Relaxed surfaces of MoGe2 (P6222)

Miller indices refer to the conventional cell with roughly a = 4.8 Å, c = 6.8 Å. A slab's termination, or an adsorbate's site, needn't be the most stable one. Unless it was free, the lattice is the bulk crystal's, which may come from another functional.

A (0001) slab with CO added as an adsorbate (1 C, 36 Ge, 18 Mo and 1 O atoms), relaxed in r2SCAN with the first 36 atoms held:
56
Lattice="0 8.3222 0 -7.2072 4.1611 0 0 0 25.8576" pbc="T T F"
Ge -2.487 2.704 5.921
Ge -7.122 5.618 5.921
Ge -2.317 5.618 5.921
Ge -4.89 6.865 5.921
Ge -0.085 6.865 5.921
Ge -4.72 9.779 5.921
Mo -4.805 4.161 6.284
Mo 0 4.161 6.284
Mo -2.402 8.322 6.284
Ge -1.116 0.726 8.27
Ge -1.286 3.435 8.27
Ge -3.519 4.887 8.27
Ge -3.688 7.596 8.27
Ge -5.921 9.048 8.27
Ge -6.091 11.757 8.27
Mo -3.604 2.081 8.378
Mo -6.006 6.242 8.378
Mo -1.201 6.242 8.378
Ge -3.604 3.491 10.546
Ge -6.005 4.831 10.546
Ge -1.2 4.831 10.546
Ge -6.007 7.652 10.546
Ge -1.202 7.652 10.546
Ge -3.603 8.993 10.546
Mo -1.201 2.081 10.565
Mo -3.604 6.242 10.565
Mo -6.006 10.403 10.565
Ge -0.02 1.376 12.811
Ge -2.382 2.785 12.811
Mo -4.805 4.161 12.792
Mo 0 4.161 12.792
Ge -2.423 5.537 12.811
Ge -4.784 6.946 12.811
Mo -2.402 8.322 12.792
Ge -4.825 9.698 12.811
Ge -7.187 11.107 12.811
Mo -3.587 2.079 14.984
Mo -6.022 6.243 14.985
Mo -1.202 6.242 14.968
Ge -1.213 3.549 15.092
Ge -6.023 3.555 15.089
Ge -3.587 4.768 15.088
Ge -3.614 7.716 15.088
Ge -5.996 8.93 15.086
Ge -1.191 8.937 15.091
Mo -3.606 6.243 17.082
Mo -6.006 10.401 17.082
Mo -1.201 2.084 17.169
Ge -3.647 3.374 17.421
Ge -5.967 4.949 17.421
Ge -1.188 4.962 17.434
Ge -5.997 7.545 17.428
Ge -1.218 7.524 17.436
Ge -3.613 9.103 17.433
C -1.198 2.11 19.176
O -1.197 2.134 20.326

A (0001) slab (36 Ge and 18 Mo atoms), relaxed in HSE06+D4 with the first 36 atoms held:
54
Lattice="0 8.3222 0 -7.2072 4.1611 0 0 0 25.8576" pbc="T T F"
Ge -2.487 2.704 5.921
Ge -7.122 5.618 5.921
Ge -2.317 5.618 5.921
Ge -4.89 6.865 5.921
Ge -0.085 6.865 5.921
Ge -4.72 9.779 5.921
Mo -4.805 4.161 6.284
Mo 0 4.161 6.284
Mo -2.402 8.322 6.284
Ge -1.116 0.726 8.27
Ge -1.286 3.435 8.27
Ge -3.519 4.887 8.27
Ge -3.688 7.596 8.27
Ge -5.921 9.048 8.27
Ge -6.091 11.757 8.27
Mo -3.604 2.081 8.378
Mo -6.006 6.242 8.378
Mo -1.201 6.242 8.378
Ge -3.604 3.491 10.546
Ge -6.005 4.831 10.546
Ge -1.2 4.831 10.546
Ge -6.007 7.652 10.546
Ge -1.202 7.652 10.546
Ge -3.603 8.993 10.546
Mo -1.201 2.081 10.565
Mo -3.604 6.242 10.565
Mo -6.006 10.403 10.565
Ge -0.02 1.376 12.811
Ge -2.382 2.785 12.811
Mo -4.805 4.161 12.792
Mo 0 4.161 12.792
Ge -2.423 5.537 12.811
Ge -4.784 6.946 12.811
Mo -2.402 8.322 12.792
Ge -4.825 9.698 12.811
Ge -7.187 11.107 12.811
Mo -3.604 2.081 14.945
Mo -6.006 6.242 14.945
Mo -1.201 6.242 14.945
Ge -6.02 3.556 15.044
Ge -1.215 3.556 15.044
Ge -3.59 4.766 15.044
Ge -3.617 7.717 15.044
Ge -5.992 8.927 15.044
Ge -1.188 8.927 15.044
Mo -1.201 2.081 17.013
Mo -3.604 6.242 17.013
Mo -6.006 10.403 17.013
Ge -3.62 3.373 17.359
Ge -5.99 4.949 17.359
Ge -1.185 4.949 17.359
Ge -6.022 7.535 17.359
Ge -1.217 7.535 17.359
Ge -3.587 9.11 17.359

A (0001) slab with CO added as an adsorbate (1 C, 36 Ge, 18 Mo and 1 O atoms), relaxed in HSE06+D4 with the first 36 atoms held:
56
Lattice="0 8.3222 0 -7.2072 4.1611 0 0 0 25.8576" pbc="T T F"
Ge -2.487 2.704 5.921
Ge -7.122 5.618 5.921
Ge -2.317 5.618 5.921
Ge -4.89 6.865 5.921
Ge -0.085 6.865 5.921
Ge -4.72 9.779 5.921
Mo -4.805 4.161 6.284
Mo 0 4.161 6.284
Mo -2.402 8.322 6.284
Ge -1.116 0.726 8.27
Ge -1.286 3.435 8.27
Ge -3.519 4.887 8.27
Ge -3.688 7.596 8.27
Ge -5.921 9.048 8.27
Ge -6.091 11.757 8.27
Mo -3.604 2.081 8.378
Mo -6.006 6.242 8.378
Mo -1.201 6.242 8.378
Ge -3.604 3.491 10.546
Ge -6.005 4.831 10.546
Ge -1.2 4.831 10.546
Ge -6.007 7.652 10.546
Ge -1.202 7.652 10.546
Ge -3.603 8.993 10.546
Mo -1.201 2.081 10.565
Mo -3.604 6.242 10.565
Mo -6.006 10.403 10.565
Ge -0.02 1.376 12.811
Ge -2.382 2.785 12.811
Mo -4.805 4.161 12.792
Mo 0 4.161 12.792
Ge -2.423 5.537 12.811
Ge -4.784 6.946 12.811
Mo -2.402 8.322 12.792
Ge -4.825 9.698 12.811
Ge -7.187 11.107 12.811
Mo -1.201 6.242 14.937
Mo -3.593 2.082 14.951
Ge -6.021 3.552 15.047
Ge -1.214 3.551 15.046
Ge -3.589 4.771 15.046
Mo -6.017 6.241 14.951
Ge -3.615 7.715 15.045
Ge -5.995 8.93 15.044
Ge -1.189 8.933 15.045
Mo -3.604 6.244 17.03
Mo -6.006 10.399 17.03
Mo -1.201 2.082 17.096
Ge -3.638 3.38 17.351
Ge -5.973 4.943 17.352
Ge -1.188 4.951 17.36
Ge -6 7.547 17.355
Ge -1.215 7.534 17.361
Ge -3.607 9.099 17.357
C -1.199 2.094 19.095
O -1.198 2.104 20.238
